Relaxed surfaces of PbTiO4 (I41md)

Miller indices refer to the conventional cell with roughly a = 6.8 Å, c = 6.5 Å. A slab's termination, or an adsorbate's site, needn't be the most stable one. Unless it was free, the lattice is the bulk crystal's, which may come from another functional.

A (100) slab with CO added as an adsorbate (1 C, 25 O, 6 Pb and 6 Ti atoms), relaxed in r2SCAN with the first 12 atoms held:
38
Lattice="6.41 0 0 0 6.7448 0 0 0 24.114" pbc="T T F"
O 4.658 0.017 6.156
O 1.773 6.707 6.193
O 6.229 4.584 7.145
O 6.267 2.166 7.159
Ti 3.248 6.732 7.22
O 3.307 2.1 7.338
Pb 1.605 3.429 7.37
O 3.371 4.65 7.351
Pb 0.019 6.742 7.375
Ti 4.788 3.308 7.656
O 4.714 0.04 8.734
O 1.621 6.704 8.852
O 1.4 3.332 9.475
O 4.934 3.318 9.46
Ti 1.481 0.029 10.803
O 0.101 1.339 10.831
O 3.022 1.311 10.834
Ti 0.081 3.422 10.813
Pb 3.146 3.364 10.803
O 0.083 5.316 10.79
O 3.039 5.403 10.776
Pb 4.764 6.731 10.807
O 1.402 3.352 12.142
O 4.932 3.371 12.139
O 1.632 6.669 12.768
O 4.712 6.635 12.879
Ti 4.785 3.353 13.943
O 3.37 2.043 14.213
Pb 0.02 6.688 14.221
Pb 1.607 3.292 14.266
O 3.32 4.597 14.314
O 6.223 2.106 14.399
Ti 3.254 6.699 14.391
O 6.262 4.529 14.503
O 1.773 0.049 15.433
O 4.657 6.708 15.463
C 1.734 2.568 16.885
O 1.782 2.187 17.939

A (100) slab with CO added as an adsorbate (1 C, 25 O, 6 Pb and 6 Ti atoms), relaxed in r2SCAN with the first 12 atoms held:
38
Lattice="6.41 0 0 0 6.7448 0 0 0 24.114" pbc="T T F"
O 4.658 0.017 6.156
O 1.773 6.707 6.193
O 6.229 4.584 7.145
O 6.267 2.166 7.159
Ti 3.248 6.732 7.22
O 3.307 2.1 7.338
Pb 1.605 3.429 7.37
O 3.371 4.65 7.351
Pb 0.019 6.742 7.375
Ti 4.788 3.308 7.656
O 4.714 0.04 8.734
O 1.621 6.704 8.852
O 4.936 3.33 9.461
O 1.406 3.375 9.48
Pb 4.765 0.028 10.806
Ti 1.487 0.065 10.793
O 3.011 1.339 10.804
O 0.116 1.361 10.808
Pb 3.163 3.393 10.817
Ti 0.064 3.459 10.807
O 0.061 5.34 10.806
O 3.057 5.431 10.804
O 1.406 3.379 12.115
O 4.941 3.338 12.178
O 1.631 6.685 12.764
O 4.713 0.081 12.879
Ti 4.773 3.276 14.018
Pb 0.022 0.021 14.216
O 3.256 2.118 14.213
Pb 1.602 3.512 14.194
O 3.377 4.69 14.24
Ti 3.239 0.012 14.381
O 6.312 2.188 14.416
O 6.229 4.621 14.477
O 1.774 6.723 15.423
O 4.656 0.084 15.453
C 4.691 3.245 16.485
O 4.736 3.215 17.606

A (100) slab with H2O added as an adsorbate (2 H, 25 O, 6 Pb and 6 Ti atoms), relaxed in r2SCAN with the first 12 atoms held:
39
Lattice="6.41 0 0 0 6.7448 0 0 0 24.114" pbc="T T F"
O 4.658 0.017 6.156
O 1.773 6.707 6.193
O 6.229 4.584 7.145
O 6.267 2.166 7.159
Ti 3.248 6.732 7.22
O 3.307 2.1 7.338
Pb 1.605 3.429 7.37
O 3.371 4.65 7.351
Pb 0.019 6.742 7.375
Ti 4.788 3.308 7.656
O 4.714 0.04 8.734
O 1.621 6.704 8.852
O 1.399 3.312 9.477
O 4.932 3.303 9.457
Ti 1.486 0.016 10.786
O 3.023 1.301 10.846
Ti 0.087 3.413 10.832
Pb 3.142 3.358 10.807
O 0.085 5.309 10.784
O 3.036 5.402 10.752
Pb 4.764 6.719 10.8
O 0.104 1.323 10.852
O 4.927 3.371 12.118
O 1.402 3.352 12.16
O 1.655 6.615 12.778
O 4.707 6.581 12.869
Ti 4.779 3.291 13.928
O 3.371 2.019 14.128
Pb 0.031 6.658 14.182
O 6.199 2.081 14.299
Pb 1.611 3.301 14.318
O 3.326 4.594 14.343
Ti 3.277 6.662 14.364
O 6.26 4.519 14.537
O 4.664 6.723 15.437
O 1.77 0.1 15.454
H 1.727 1.428 16.193
O 1.706 2.432 16.47
H 0.878 2.561 16.95

A (100) slab with H2O added as an adsorbate (2 H, 25 O, 6 Pb and 6 Ti atoms), relaxed in r2SCAN with the first 12 atoms held:
39
Lattice="6.41 0 0 0 6.7448 0 0 0 24.114" pbc="T T F"
O 4.658 0.017 6.156
O 1.773 6.707 6.193
O 6.229 4.584 7.145
O 6.267 2.166 7.159
Ti 3.248 6.732 7.22
O 3.307 2.1 7.338
Pb 1.605 3.429 7.37
O 3.371 4.65 7.351
Pb 0.019 6.742 7.375
Ti 4.788 3.308 7.656
O 4.714 0.04 8.734
O 1.621 6.704 8.852
O 1.411 3.338 9.481
O 4.937 3.305 9.455
Ti 1.492 0.037 10.782
Pb 4.767 0.009 10.801
O 0.122 1.337 10.847
O 3.012 1.32 10.836
Ti 0.067 3.444 10.815
Pb 3.17 3.378 10.824
O 0.062 5.326 10.78
O 3.054 5.422 10.765
O 1.408 3.408 12.111
O 4.945 3.346 12.179
O 1.645 6.589 12.777
O 4.703 6.708 12.873
Ti 4.756 3.231 14.046
O 3.229 2.069 14.054
Pb 1.599 3.483 14.195
Pb 0.009 6.721 14.19
O 6.328 2.151 14.298
O 3.376 4.661 14.305
Ti 3.21 6.727 14.351
O 6.214 4.584 14.565
O 1.772 6.738 15.411
O 4.643 0.184 15.451
H 4.568 1.773 16.186
O 4.496 2.766 16.227
H 5.211 3.083 16.79

A (100) slab with H2O added as an adsorbate (2 H, 25 O, 6 Pb and 6 Ti atoms), relaxed in r2SCAN with the first 12 atoms held:
39
Lattice="6.41 0 0 0 6.7448 0 0 0 24.114" pbc="T T F"
O 4.658 0.017 6.156
O 1.773 6.707 6.193
O 6.229 4.584 7.145
O 6.267 2.166 7.159
Ti 3.248 6.732 7.22
O 3.307 2.1 7.338
Pb 1.605 3.429 7.37
O 3.371 4.65 7.351
Pb 0.019 6.742 7.375
Ti 4.788 3.308 7.656
O 4.714 0.04 8.734
O 1.621 6.704 8.852
O 1.405 3.324 9.486
O 4.933 3.314 9.452
Ti 1.501 0 10.771
O 3.025 1.286 10.844
Pb 3.149 3.349 10.819
O 0.103 5.323 10.809
O 3.04 5.401 10.778
Pb 4.776 6.72 10.783
O 0.118 1.32 10.858
Ti 0.111 3.396 10.877
O 4.938 3.372 12.097
O 1.414 3.347 12.195
O 1.68 6.633 12.832
O 4.712 6.626 12.847
Ti 4.779 3.291 13.924
O 3.401 2.014 14.111
Pb 0.044 6.676 14.17
O 6.198 2.075 14.286
O 3.357 4.627 14.262
Ti 3.364 6.658 14.281
Pb 1.627 3.309 14.41
O 6.252 4.549 14.478
O 4.681 6.721 15.419
O 1.805 0.082 15.521
H 1.791 0.881 16.098
O 1.807 2.71 16.419
H 1.053 3.065 16.907

A (100) slab (24 O, 6 Pb and 6 Ti atoms), relaxed in r2SCAN with the first 12 atoms held:
36
Lattice="6.41 0 0 0 6.7448 0 0 0 24.114" pbc="T T F"
O 4.658 0.017 6.156
O 1.773 6.707 6.193
O 6.229 4.584 7.145
O 6.267 2.166 7.159
Ti 3.248 6.732 7.22
O 3.307 2.1 7.338
Pb 1.605 3.429 7.37
O 3.371 4.65 7.351
Pb 0.019 6.742 7.375
Ti 4.788 3.308 7.656
O 4.714 0.04 8.734
O 1.621 6.704 8.852
O 4.933 3.327 9.462
O 1.4 3.353 9.475
Ti 1.479 0.05 10.81
Pb 4.762 0.006 10.808
O 3.016 1.327 10.818
O 0.104 1.354 10.815
Ti 0.075 3.439 10.803
Pb 3.146 3.379 10.807
O 0.07 5.325 10.797
O 3.044 5.415 10.795
O 1.399 3.361 12.136
O 4.931 3.346 12.153
O 1.62 6.696 12.761
O 4.712 6.721 12.881
Ti 4.784 3.34 13.955
Pb 1.602 3.357 14.24
Pb 0.015 6.719 14.242
O 3.33 2.071 14.261
O 3.341 4.623 14.275
O 6.248 2.137 14.447
Ti 3.244 6.716 14.395
O 6.243 4.557 14.475
O 1.77 6.723 15.424
O 4.652 6.723 15.461
